Relaxed crystal structures

ZnCrTe2 (I-42d), relaxed in r2SCAN+rVV10:
{"group": "I-42d", "cell": {"a": 6.215, "c": 12.032}, "sites": [["Cr", "4a", 0, 0, 0], ["Zn", "4b", 0, 0, 0.5], ["Te", "8d", 0.2576, 0.25, 0.125]]}

Mg2Cr3VTe8 (R-3m), relaxed in r2SCAN+rVV10:
{"group": "R-3m", "cell": {"a": 8.207, "c": 19.988}, "sites": [["V", "3a", 0, 0, 0], ["Cr", "9d", 0.5, 0, 0.5], ["Mg", "6c", 0, 0, 0.3767], ["Te", "6c", 0, 0, 0.2379], ["Te", "18h", 0.1508, -0.1508, 0.0878]]}

KNa3Cr4Te8 (R-3m), relaxed in r2SCAN+rVV10:
{"group": "R-3m", "cell": {"a": 8.453, "c": 20.414}, "sites": [["Cr", "3a", 0, 0, 0], ["Cr", "9d", 0.5, 0, 0.5], ["K", "3b", 0, 0, 0.5], ["Na", "9e", 0.5, 0, 0], ["Te", "6c", 0, 0, 0.2358], ["Te", "18h", 0.1443, -0.1443, 0.086]]}

ScCr3Te6 (P-31c), relaxed in r2SCAN+rVV10:
{"group": "P-31c", "cell": {"a": 6.93, "c": 12.79}, "sites": [["Sc", "2b", 0, 0, 0], ["Cr", "2c", "1/3", "2/3", 0.25], ["Cr", "4f", "1/3", "2/3", -0.011], ["Te", "12i", 0.3389, -0.0109, 0.1237]]}

MgCr2Te4 (Fd-3m), relaxed in HSE06+D3:
{"group": "Fd-3m", "origin": 2, "cell": {"a": 11.381}, "sites": [["Mg", "8a", 0.125, 0.125, 0.125], ["Cr", "16d", 0.5, 0.5, 0.5], ["Te", "32e", 0.2621, 0.2621, 0.2621]]}
